Relaxed structures: Cmcm ZrGe2(001) on Cm B4C(010)

4 cells of ZrGe2(001) on 3 of B4C(010), with [3-10] along [102]; the film is strained by +2.0% and −1.4% in the plane and +0.0% along its normal. The learned potential PET-MAD placed the film on the substrate, for up to three pairs of terminations. DFT then relaxed up to 6 Å on each side of the interface, with the rest of the substrate held and the rest of the film rigid, and the same atoms of each slab alone.

The interface (216 B, 54 C, 56 Ge and 28 Zr atoms), relaxed in r2SCAN+rVV10:
354
Lattice="5.8719 7.6664 0 -9.252 7.6664 0 0 0 43.2" pbc="T T F"
B -2.037 4.873 6.793
B 3.004 4.873 6.793
B -5.673 5.702 6.786
B -0.632 5.702 6.786
B -1.206 12.539 6.793
B -4.843 13.369 6.786
B -0.633 4.168 7.32
B -7.071 6.408 7.329
B -2.03 6.408 7.329
B 3.011 6.408 7.329
B -4.844 11.834 7.32
B 0.198 11.834 7.32
B -1.742 1.477 7.847
B -5.953 9.144 7.847
B -0.911 9.144 7.847
B -2.145 3.764 8.096
B -4.579 5.272 8.106
C -2.983 5.303 8.126
B 0.462 5.272 8.106
C 2.059 5.303 8.126
B -5.524 6.823 8.081
B -0.483 6.823 8.081
B 4.559 6.823 8.081
B -6.356 11.43 8.096
B -1.315 11.43 8.096
B -3.748 12.939 8.106
C -2.152 12.969 8.126
C -2.768 2.388 8.2
C -4.944 8.226 8.208
C 0.098 8.226 8.208
C 5.139 8.226 8.208
C -6.978 10.055 8.2
C -1.937 10.055 8.2
B -0.576 4.009 9.042
B -7.111 6.585 9.039
B -2.07 6.585 9.039
B 2.971 6.585 9.039
B -4.787 11.676 9.042
B 0.254 11.676 9.042
B 0.041 1.019 9.456
B -2.081 4.847 9.545
B 2.96 4.847 9.545
B -5.606 5.761 9.529
B -0.565 5.761 9.529
B -4.17 8.686 9.456
B 0.872 8.686 9.456
B -7.719 9.574 9.464
B -2.678 9.574 9.464
B 2.364 9.574 9.464
B -1.251 12.513 9.545
B -4.776 13.427 9.529
B 0.037 2.723 10.013
B -7.729 7.865 10.006
B -2.688 7.865 10.006
B 2.353 7.865 10.006
B -4.174 10.389 10.013
B 0.867 10.389 10.013
B -0.004 0.007 10.903
C -0.86 1.499 10.911
B -3.47 2.926 10.899
B 1.571 2.926 10.899
C -2.786 4.381 10.905
C 2.255 4.381 10.905
B -3.866 5.317 10.949
B 1.175 5.317 10.949
C -4.94 6.261 10.899
C 0.101 6.261 10.899
B -4.214 7.674 10.903
B 0.827 7.674 10.903
B -6.71 9.08 10.905
B -1.669 9.08 10.905
B 3.372 9.08 10.905
C -5.071 9.165 10.911
C -0.029 9.165 10.911
B -2.64 10.593 10.899
C -1.956 12.048 10.905
B -3.036 12.984 10.949
C -4.11 13.927 10.899
B 0.03 2.734 11.803
B -7.722 7.855 11.811
B -2.681 7.855 11.811
B 2.361 7.855 11.811
B -4.181 10.4 11.803
B 0.861 10.4 11.803
B 0.039 1.016 12.339
B -2.067 4.849 12.262
B 2.975 4.849 12.262
B -5.611 5.756 12.276
B -0.569 5.756 12.276
B -4.172 8.682 12.339
B 0.869 8.682 12.339
B -7.716 9.589 12.325
B -2.675 9.589 12.325
B 2.366 9.589 12.325
B -1.236 12.516 12.262
B -4.78 13.422 12.276
B -0.575 4.022 12.79
B -7.117 6.567 12.798
B -2.075 6.567 12.798
B 2.966 6.567 12.798
B -4.786 11.688 12.79
B 0.255 11.688 12.79
B -1.782 1.486 13.698
C -2.846 2.435 13.698
B -2.106 3.832 13.698
B 2.936 3.832 13.698
B -4.614 5.252 13.698
C -2.961 5.339 13.698
B 0.427 5.252 13.698
C 2.08 5.339 13.698
B -5.578 6.772 13.698
B -0.537 6.772 13.698
B 4.504 6.772 13.698
C -4.904 8.223 13.698
C 0.137 8.223 13.698
C 5.179 8.223 13.698
B -5.993 9.153 13.698
B -0.952 9.153 13.698
C -7.056 10.101 13.698
C -2.015 10.101 13.698
B -1.275 11.498 13.698
B -3.784 12.918 13.698
C -2.131 13.005 13.698
B -0.575 4.022 14.607
B -7.117 6.567 14.599
B -2.075 6.567 14.599
B 2.966 6.567 14.599
B -4.786 11.688 14.607
B 0.255 11.688 14.607
B 0.039 1.016 15.058
B -2.067 4.849 15.135
B 2.975 4.849 15.135
B -5.611 5.756 15.121
B -0.569 5.756 15.121
B -4.172 8.682 15.058
B 0.869 8.682 15.058
B -7.716 9.589 15.072
B -2.675 9.589 15.072
B 2.366 9.589 15.072
B -1.236 12.516 15.135
B -4.78 13.422 15.121
B 0.03 2.734 15.594
B -7.722 7.855 15.585
B -2.681 7.855 15.585
B 2.361 7.855 15.585
B -4.181 10.4 15.594
B 0.861 10.4 15.594
C -0.856 1.506 16.494
B -3.473 2.938 16.494
B 1.568 2.938 16.494
C -2.799 4.39 16.494
C 2.243 4.39 16.494
B -3.888 5.319 16.494
B 1.154 5.319 16.494
C -4.951 6.268 16.494
C 0.09 6.268 16.494
B -4.211 7.665 16.494
B 0.83 7.665 16.494
B 5.871 7.665 16.494
B -6.72 9.085 16.494
B -1.678 9.085 16.494
B 3.363 9.085 16.494
C -5.067 9.172 16.494
C -0.025 9.172 16.494
B -2.642 10.605 16.494
C -1.968 12.056 16.494
B -3.057 12.986 16.494
C -4.12 13.935 16.494
B 0.03 2.734 17.394
B -7.722 7.855 17.403
B -2.681 7.855 17.403
B 2.361 7.855 17.403
B -4.181 10.4 17.394
B 0.861 10.4 17.394
B 0.039 1.016 17.93
B -2.067 4.849 17.854
B 2.975 4.849 17.854
B -5.611 5.756 17.867
B -0.569 5.756 17.867
B -4.172 8.682 17.93
B 0.869 8.682 17.93
B -7.716 9.589 17.917
B -2.675 9.589 17.917
B 2.366 9.589 17.917
B -1.236 12.516 17.854
B -4.78 13.422 17.867
B -0.575 4.022 18.381
B -7.117 6.567 18.39
B -2.075 6.567 18.39
B 2.966 6.567 18.39
B -4.786 11.688 18.381
B 0.255 11.688 18.381
B -1.806 1.504 19.247
C -2.86 2.461 19.286
B 2.938 3.836 19.276
B -2.115 3.857 19.313
B -4.611 5.25 19.317
C -2.966 5.35 19.318
B 0.421 5.25 19.308
C 2.076 5.333 19.284
B -5.573 6.761 19.297
B -0.545 6.766 19.32
B 4.505 6.769 19.281
C -4.892 8.212 19.286
C 0.141 8.219 19.29
C 5.15 8.232 19.258
B -5.976 9.148 19.259
B -0.947 9.147 19.28
C -7.038 10.101 19.264
C -2.011 10.09 19.301
B -1.275 11.495 19.301
B -3.775 12.926 19.28
C -2.131 13.001 19.284
B -0.591 4.033 20.214
B 2.971 6.545 20.162
B -7.115 6.551 20.159
B -2.079 6.561 20.239
B -4.774 11.694 20.154
B 0.246 11.689 20.225
B 0.024 1.021 20.591
B -4.176 8.669 20.65
B 0.876 8.67 20.64
B -7.719 9.596 20.607
B 2.366 9.607 20.646
B 2.994 4.83 20.716
B -5.603 5.748 20.745
B -2.663 9.595 20.689
B -1.25 12.526 20.741
B -4.778 13.405 20.7
B -2.103 4.858 20.81
B -0.575 5.737 20.775
B -7.761 7.838 21.07
B 2.376 7.847 21.106
B -4.176 10.42 21.111
B 0.056 2.748 21.155
B -2.713 7.841 21.248
B 0.853 10.401 21.227
C -0.831 1.478 21.998
B -6.731 9.069 21.963
B 3.405 9.066 21.997
C -5.101 9.19 21.973
B -3.426 15.259 22.013
B 1.636 2.937 22.091
B -3.448 2.951 22.107
C 2.335 4.36 22.064
C 0.184 6.204 22.114
B -4.31 7.634 22.145
B 0.871 7.605 22.062
C 0.001 9.114 22.1
B -2.64 10.655 22.117
C -1.965 12.125 22.122
C -4.219 13.893 22.124
C -2.848 4.423 22.151
B 1.317 5.319 22.223
C -5.063 6.215 22.185
B -1.7 9.092 22.163
B -3.158 12.918 22.296
B -3.964 5.264 22.729
B -7.757 7.799 22.82
B -4.255 10.468 22.845
B 0.052 2.648 22.911
B 2.476 7.811 22.874
B 0.906 10.321 23.028
B -2.828 7.996 23.055
B 0.025 0.967 23.419
B 0.981 8.656 23.44
B -7.649 9.412 23.411
Ge -6.702 6.088 23.451
B -4.384 8.847 23.469
B 2.523 9.444 23.468
Ge 3.639 6.088 23.635
B -2.82 9.689 23.566
Ge -0.261 5.538 24.062
Zr -2.439 3.803 24.346
Ge -2.248 6.842 24.597
Zr -0.89 10.821 24.691
Ge -4.575 5.383 24.946
Ge -6.118 8.644 24.89
Ge 0.271 7.895 25.116
Ge 4.583 8.694 25.052
Zr -4.616 10.94 25.096
Zr 0.702 3.104 25.188
Zr -6.572 6.389 26.613
Ge 1.139 11.152 26.616
Ge -2.679 11.864 26.672
Ge 2.666 4.042 26.827
Zr 4.518 6.36 26.765
Ge -8.594 8.491 26.837
Ge -1.255 8.601 26.831
Ge -1.217 4.006 26.886
Ge 2.658 8.448 26.94
Ge -4.656 8.629 26.94
Zr 0.834 6.233 27.027
Zr -2.991 6.292 27.085
Zr 0.729 3.049 28.722
Ge -4.947 5.45 28.683
Ge -6.618 8.523 28.661
Ge 0.789 8.499 28.738
Ge 4.666 8.494 28.69
Zr -4.706 10.798 28.746
Zr -0.959 10.778 28.696
Ge -2.742 13.307 28.666
Zr -3.054 3.027 28.761
Ge -1.062 5.554 28.823
Ge 2.756 5.592 28.787
Ge -2.929 8.552 28.839
Ge -1.154 3.808 30.633
Ge 2.627 3.808 30.633
Zr -6.739 6.316 30.633
Zr -2.958 6.316 30.633
Zr 0.823 6.316 30.633
Zr 4.604 6.316 30.633
Ge -8.582 8.514 30.633
Ge -4.801 8.514 30.633
Ge -1.02 8.514 30.633
Ge 2.761 8.514 30.633
Ge -2.845 11.474 30.633
Ge 0.937 11.474 30.633
Zr -3.054 3.015 32.468
Zr 0.726 3.015 32.468
Ge -4.856 5.596 32.514
Ge -1.075 5.596 32.514
Ge 2.705 5.596 32.514
Ge -6.683 8.492 32.519
Ge -2.902 8.492 32.519
Ge 0.879 8.492 32.519
Ge 4.66 8.492 32.519
Zr -4.744 10.682 32.468
Zr -0.964 10.682 32.468
Ge -2.766 13.262 32.514
Ge -1.155 3.83 34.318
Ge 2.626 3.83 34.318
Ge -2.845 11.496 34.318
Ge 0.936 11.496 34.318
Zr -6.744 6.282 34.478
Zr -2.963 6.282 34.478
Zr 0.818 6.282 34.478
Zr 4.599 6.282 34.478
Ge -8.582 8.499 34.493
Ge -4.801 8.499 34.493
Ge -1.02 8.499 34.493
Ge 2.761 8.499 34.493
Zr -3.054 3.096 36.13
Zr 0.727 3.096 36.13
Zr -4.744 10.762 36.13
Zr -0.963 10.762 36.13
Ge -6.684 8.564 36.27
Ge -2.903 8.564 36.27
Ge 0.878 8.564 36.27
Ge 4.658 8.564 36.27
Ge -4.908 5.199 36.42
Ge -1.127 5.199 36.42
Ge 2.654 5.199 36.42
Ge -2.817 12.865 36.42

The strained slab of Cmcm ZrGe2(001) alone (56 Ge and 28 Zr atoms), relaxed in r2SCAN+rVV10:
84
Lattice="5.8719 7.6664 0 -9.252 7.6664 0 0 0 25.6" pbc="T T F"
Ge -5.004 5.25 7.049
Ge -1.223 5.25 7.049
Ge 2.558 5.25 7.049
Ge -2.913 12.917 7.049
Ge -6.77 8.627 7.157
Ge -2.989 8.627 7.157
Ge 0.791 8.627 7.157
Ge 4.572 8.627 7.157
Zr -3.15 3.158 7.294
Zr 0.631 3.158 7.294
Zr -4.84 10.825 7.294
Zr -1.059 10.825 7.294
Ge 0.577 0.869 8.934
Zr -6.839 6.321 8.933
Zr -3.058 6.321 8.933
Zr 0.723 6.321 8.933
Zr 4.504 6.321 8.933
Ge -4.894 8.536 8.934
Ge -1.113 8.536 8.934
Ge 2.668 8.536 8.934
Ge -1.251 3.835 9.109
Ge 2.53 3.835 9.109
Ge -2.941 11.501 9.109
Ge 0.84 11.501 9.109
Ge -4.96 5.613 10.898
Ge -1.18 5.613 10.898
Ge 2.601 5.613 10.898
Ge -6.781 8.533 10.905
Ge -3 8.533 10.905
Ge 0.781 8.533 10.905
Ge 4.562 8.533 10.905
Ge -2.87 13.28 10.898
Zr -3.149 3.075 10.956
Zr 0.632 3.075 10.956
Zr -4.839 10.741 10.956
Zr -1.058 10.741 10.956
Ge 0.573 0.878 12.804
Ge -1.252 3.838 12.804
Ge 2.529 3.838 12.804
Zr -6.836 6.346 12.804
Zr -3.055 6.346 12.804
Zr 0.726 6.346 12.804
Zr 4.507 6.346 12.804
Ge -4.898 8.544 12.804
Ge -1.117 8.544 12.804
Ge 2.664 8.544 12.804
Ge -2.942 11.505 12.804
Ge 0.839 11.505 12.804
Zr -3.152 3.045 14.639
Zr 0.629 3.045 14.639
Zr -4.842 10.712 14.639
Zr -1.061 10.712 14.639
Ge -4.954 5.626 14.685
Ge -1.173 5.626 14.685
Ge 2.608 5.626 14.685
Ge -6.781 8.522 14.69
Ge -3 8.522 14.69
Ge 0.781 8.522 14.69
Ge 4.562 8.522 14.69
Ge -2.863 13.292 14.685
Ge -1.252 3.86 16.488
Ge 2.529 3.86 16.488
Ge -2.942 11.526 16.488
Ge 0.839 11.526 16.488
Zr -6.842 6.312 16.649
Zr -3.061 6.312 16.649
Zr 0.72 6.312 16.649
Zr 4.501 6.312 16.649
Ge 0.573 0.863 16.664
Ge -4.899 8.529 16.664
Ge -1.118 8.529 16.664
Ge 2.663 8.529 16.664
Zr -3.151 3.126 18.301
Zr 0.63 3.126 18.301
Zr -4.841 10.792 18.301
Zr -1.06 10.792 18.301
Ge -6.782 8.594 18.441
Ge -3.001 8.594 18.441
Ge 0.78 8.594 18.441
Ge 4.561 8.594 18.441
Ge -5.006 5.229 18.591
Ge -1.225 5.229 18.591
Ge 2.556 5.229 18.591
Ge -2.915 12.895 18.591

The interface (216 B, 54 C, 56 Ge and 28 Zr atoms), relaxed in r2SCAN+rVV10:
354
Lattice="5.8719 7.6664 0 -9.252 7.6664 0 0 0 43.2" pbc="T T F"
B -7.317 7.822 6.818
B -2.276 7.822 6.818
B 2.765 7.822 6.818
B -7.606 9.332 7.067
B -2.565 9.332 7.067
B 2.476 9.332 7.067
B -8.779 8.185 7.447
B -3.738 8.185 7.447
B 1.303 8.185 7.447
B -7.136 6.344 7.56
B -2.094 6.344 7.56
B 2.947 6.344 7.56
B -6.206 8.88 7.911
B -1.165 8.88 7.911
B 3.876 8.88 7.911
C -2.809 2.494 8.212
C -7.019 10.16 8.212
C -1.978 10.16 8.212
C -4.936 8.132 8.303
C 0.105 8.132 8.303
C 5.146 8.132 8.303
B -2.14 3.897 8.367
B 2.901 3.897 8.367
C -2.992 5.29 8.364
C 2.05 5.29 8.364
B -5.606 6.657 8.357
B -0.565 6.657 8.357
B 4.476 6.657 8.357
B -1.31 11.564 8.367
C -2.161 12.957 8.364
B -4.647 5.214 8.476
B 0.394 5.214 8.476
B -3.816 12.881 8.476
B -0.61 4.025 9.241
B -4.821 11.692 9.241
B 0.221 11.692 9.241
B -7.118 6.535 9.312
B -2.076 6.535 9.312
B 2.965 6.535 9.312
B 0.013 1.012 9.661
B -4.198 8.679 9.661
B 0.843 8.679 9.661
B -7.689 9.62 9.651
B -2.647 9.62 9.651
B 2.394 9.62 9.651
B -2.079 4.85 9.82
B 2.963 4.85 9.82
B -5.651 5.741 9.828
B -0.61 5.741 9.828
B -1.248 12.517 9.82
B -4.821 13.407 9.828
B 0.015 2.73 10.182
B -7.719 7.871 10.198
B -2.677 7.871 10.198
B 2.364 7.871 10.198
B -4.195 10.397 10.182
B 0.846 10.397 10.182
B -0.006 0.014 11.108
C -0.86 1.492 11.088
B -3.472 2.927 11.104
B 1.569 2.927 11.104
C -2.809 4.367 11.146
C 2.232 4.367 11.146
B -3.884 5.31 11.148
B 1.157 5.31 11.148
C -4.933 6.282 11.137
C 0.108 6.282 11.137
B -4.217 7.68 11.108
B 0.825 7.68 11.108
B -6.708 9.09 11.088
B -1.667 9.089 11.088
B 3.374 9.089 11.088
C -5.071 9.159 11.088
C -0.03 9.159 11.088
B -2.641 10.593 11.104
C -1.978 12.034 11.146
B -3.053 12.977 11.148
C -4.103 13.948 11.137
B 0.03 2.734 12.006
B -7.722 7.855 12.015
B -2.681 7.855 12.015
B 2.361 7.855 12.015
B -4.181 10.4 12.006
B 0.861 10.4 12.006
B 0.039 1.016 12.543
B -2.067 4.849 12.466
B 2.975 4.849 12.466
B -5.611 5.756 12.479
B -0.569 5.756 12.479
B -4.172 8.682 12.543
B 0.869 8.682 12.543
B -7.716 9.589 12.529
B -2.675 9.589 12.529
B 2.366 9.589 12.529
B -1.236 12.516 12.466
B -4.78 13.422 12.479
B -0.575 4.022 12.993
B -7.117 6.567 13.002
B -2.075 6.567 13.002
B 2.966 6.567 13.002
B -4.786 11.688 12.993
B 0.255 11.688 12.993
B -1.782 1.486 13.902
C -2.846 2.435 13.902
B -2.106 3.832 13.902
B 2.936 3.832 13.902
B -4.614 5.252 13.902
C -2.961 5.339 13.902
B 0.427 5.252 13.902
C 2.08 5.339 13.902
B -5.578 6.772 13.902
B -0.537 6.772 13.902
B 4.504 6.772 13.902
C -4.904 8.223 13.902
C 0.137 8.223 13.902
C 5.179 8.223 13.902
B -5.993 9.153 13.902
B -0.952 9.153 13.902
C -7.056 10.101 13.902
C -2.015 10.101 13.902
B -1.275 11.498 13.902
B -3.784 12.918 13.902
C -2.131 13.005 13.902
B -0.575 4.022 14.811
B -7.117 6.567 14.802
B -2.075 6.567 14.802
B 2.966 6.567 14.802
B -4.786 11.688 14.811
B 0.255 11.688 14.811
B 0.039 1.016 15.261
B -2.067 4.849 15.338
B 2.975 4.849 15.338
B -5.611 5.756 15.325
B -0.569 5.756 15.325
B -4.172 8.682 15.261
B 0.869 8.682 15.261
B -7.716 9.589 15.275
B -2.675 9.589 15.275
B 2.366 9.589 15.275
B -1.236 12.516 15.338
B -4.78 13.422 15.325
B 0.03 2.734 15.797
B -7.722 7.855 15.789
B -2.681 7.855 15.789
B 2.361 7.855 15.789
B -4.181 10.4 15.797
B 0.861 10.4 15.797
C -0.856 1.506 16.698
B -3.473 2.938 16.698
B 1.568 2.938 16.698
C -2.799 4.39 16.698
C 2.243 4.39 16.698
B -3.888 5.319 16.698
B 1.154 5.319 16.698
C -4.951 6.268 16.698
C 0.09 6.268 16.698
B -4.211 7.665 16.698
B 0.83 7.665 16.698
B 5.871 7.665 16.698
B -6.72 9.085 16.698
B -1.678 9.085 16.698
B 3.363 9.085 16.698
C -5.067 9.172 16.698
C -0.025 9.172 16.698
B -2.642 10.605 16.698
C -1.968 12.056 16.698
B -3.057 12.986 16.698
C -4.12 13.935 16.698
B 0.03 2.734 17.598
B -7.722 7.855 17.606
B -2.681 7.855 17.606
B 2.361 7.855 17.606
B -4.181 10.4 17.598
B 0.861 10.4 17.598
B 0.039 1.016 18.134
B -2.067 4.849 18.057
B 2.975 4.849 18.057
B -5.611 5.756 18.071
B -0.569 5.756 18.071
B -4.172 8.682 18.134
B 0.869 8.682 18.134
B -7.716 9.589 18.12
B -2.675 9.589 18.12
B 2.366 9.589 18.12
B -1.236 12.516 18.057
B -4.78 13.422 18.071
B -0.575 4.022 18.585
B -7.117 6.567 18.593
B -2.075 6.567 18.593
B 2.966 6.567 18.593
B -4.786 11.688 18.585
B 0.255 11.688 18.585
B -1.779 1.486 19.503
C -2.838 2.442 19.472
B -2.104 3.837 19.496
B 2.923 3.83 19.487
B -4.606 5.259 19.519
C -2.962 5.34 19.512
B 0.424 5.252 19.496
C 2.069 5.337 19.504
B -5.576 6.765 19.517
B -0.542 6.767 19.49
B 4.497 6.768 19.483
C -4.898 8.206 19.48
C 0.148 8.212 19.497
C 5.177 8.212 19.462
B -5.985 9.142 19.516
B -0.945 9.141 19.504
C -7.043 10.095 19.48
C -1.997 10.11 19.48
B -1.261 11.503 19.5
B -3.781 12.914 19.486
C -2.123 13.003 19.502
B -0.565 4.024 20.39
B -7.112 6.561 20.434
B -2.072 6.562 20.414
B 2.952 6.556 20.414
B -4.806 11.682 20.367
B 0.279 11.703 20.421
B 0.076 1.011 20.774
B -4.144 8.679 20.799
B -2.69 9.597 20.822
B 2.39 9.571 20.837
B 2.953 4.83 20.932
B -0.569 5.757 20.912
B 0.883 8.651 20.857
B -7.66 9.543 20.858
B -1.225 12.522 20.944
B -4.788 13.4 20.877
B -2.076 4.826 20.957
B -5.595 5.77 20.993
B 0.061 2.713 21.309
B -4.221 10.386 21.314
B 0.908 10.385 21.342
B -7.751 7.826 21.437
B -2.663 7.887 21.38
B 2.397 7.859 21.442
B 3.444 9.084 22.146
C -0.824 1.446 22.159
C 0.123 6.297 22.234
B -4.198 7.74 22.238
B 5.819 7.68 22.19
C -5.067 9.121 22.242
B -1.689 9.181 22.185
C -0.069 9.236 22.191
B -2.76 10.656 22.203
C -2.025 12.072 22.249
C -4.19 13.95 22.249
C -2.799 4.324 22.324
C 2.297 4.285 22.339
B 0.882 7.702 22.338
B -6.669 9.023 22.253
B 2.432 10.499 22.337
B -3.097 13.023 22.326
B 1.567 2.797 22.375
C -4.85 6.335 22.373
B -3.982 5.179 22.563
B 1.196 5.322 22.69
B -0.011 2.663 23.029
B 0.817 10.291 23.094
B -4.419 10.471 23.072
B -5.61 11.705 23.404
B -0.41 5.549 23.549
B 4.188 5.871 23.51
B -2.017 4.85 23.636
B 2.652 5.352 23.699
B -1.389 11.79 23.666
B -0.646 3.937 23.814
B -5.019 5.714 23.931
B 0.288 11.751 24.03
Zr -0.789 7.827 24.059
Zr 2.718 7.977 24.082
Zr -8.107 8.614 24.207
Ge -2.609 10.065 24.295
Zr -4.848 8.196 24.694
Ge -6.969 5.998 24.78
Ge -3.085 5.993 24.938
Ge -1.283 2.381 25.019
Ge -3.977 14.217 25.013
Ge 0.964 5.76 25.055
Ge -6.405 10.519 25.058
Ge 0.827 10.093 25.222
Ge 0.723 2.727 26.746
Zr -5.023 4.893 26.732
Ge -2.867 7.608 26.735
Ge -3.096 2.683 26.847
Zr -1.198 4.845 26.833
Ge -6.742 7.497 26.788
Ge 0.862 7.536 26.769
Ge -4.684 10.419 26.819
Ge -1.058 10.364 26.929
Zr -2.783 12.588 26.912
Zr 2.657 4.942 26.977
Ge 4.444 7.387 26.994
Ge -6.798 5.703 28.721
Ge -3.089 5.735 28.667
Ge 0.704 5.702 28.727
Zr -8.625 8.19 28.731
Zr -4.836 8.169 28.711
Zr -1.078 8.175 28.717
Ge -6.651 10.383 28.684
Ge 0.832 10.426 28.737
Ge -1.173 2.744 28.755
Zr 2.665 8.211 28.772
Ge -2.917 10.368 28.798
Ge -4.696 13.319 28.786
Ge -3.103 2.726 30.627
Ge 0.678 2.726 30.627
Zr -4.946 4.924 30.627
Zr -1.165 4.924 30.627
Zr 2.616 4.924 30.627
Ge -6.749 7.432 30.627
Ge -2.968 7.432 30.627
Ge 0.813 7.432 30.627
Ge 4.594 7.432 30.627
Ge -4.793 10.393 30.627
Ge -1.012 10.393 30.627
Zr -2.855 12.591 30.627
Ge -1.22 2.748 32.513
Ge -3.047 5.644 32.508
Ge 0.734 5.644 32.508
Zr -8.63 8.225 32.462
Zr -4.849 8.225 32.462
Zr -1.068 8.225 32.462
Zr 2.713 8.225 32.462
Ge -6.691 10.415 32.513
Ge -2.91 10.415 32.513
Ge 0.871 10.415 32.513
Ge -4.737 13.311 32.508
Ge -0.956 13.311 32.508
Ge -6.749 7.41 34.312
Ge -2.968 7.41 34.312
Ge 0.813 7.41 34.312
Ge 4.594 7.41 34.312
Ge -3.103 2.741 34.487
Ge 0.678 2.741 34.487
Zr -4.94 4.958 34.472
Zr -1.159 4.958 34.472
Zr 2.622 4.958 34.472
Ge -4.792 10.408 34.487
Ge -1.012 10.408 34.487
Zr -2.849 12.625 34.472
Zr -8.631 8.145 36.124
Zr -4.85 8.145 36.124
Zr -1.069 8.145 36.124
Zr 2.712 8.145 36.124
Ge -1.219 2.676 36.264
Ge -6.69 10.342 36.264
Ge -2.909 10.342 36.264
Ge 0.872 10.342 36.264
Ge -6.776 6.042 36.414
Ge -2.995 6.042 36.414
Ge 0.786 6.042 36.414
Ge 4.567 6.042 36.414
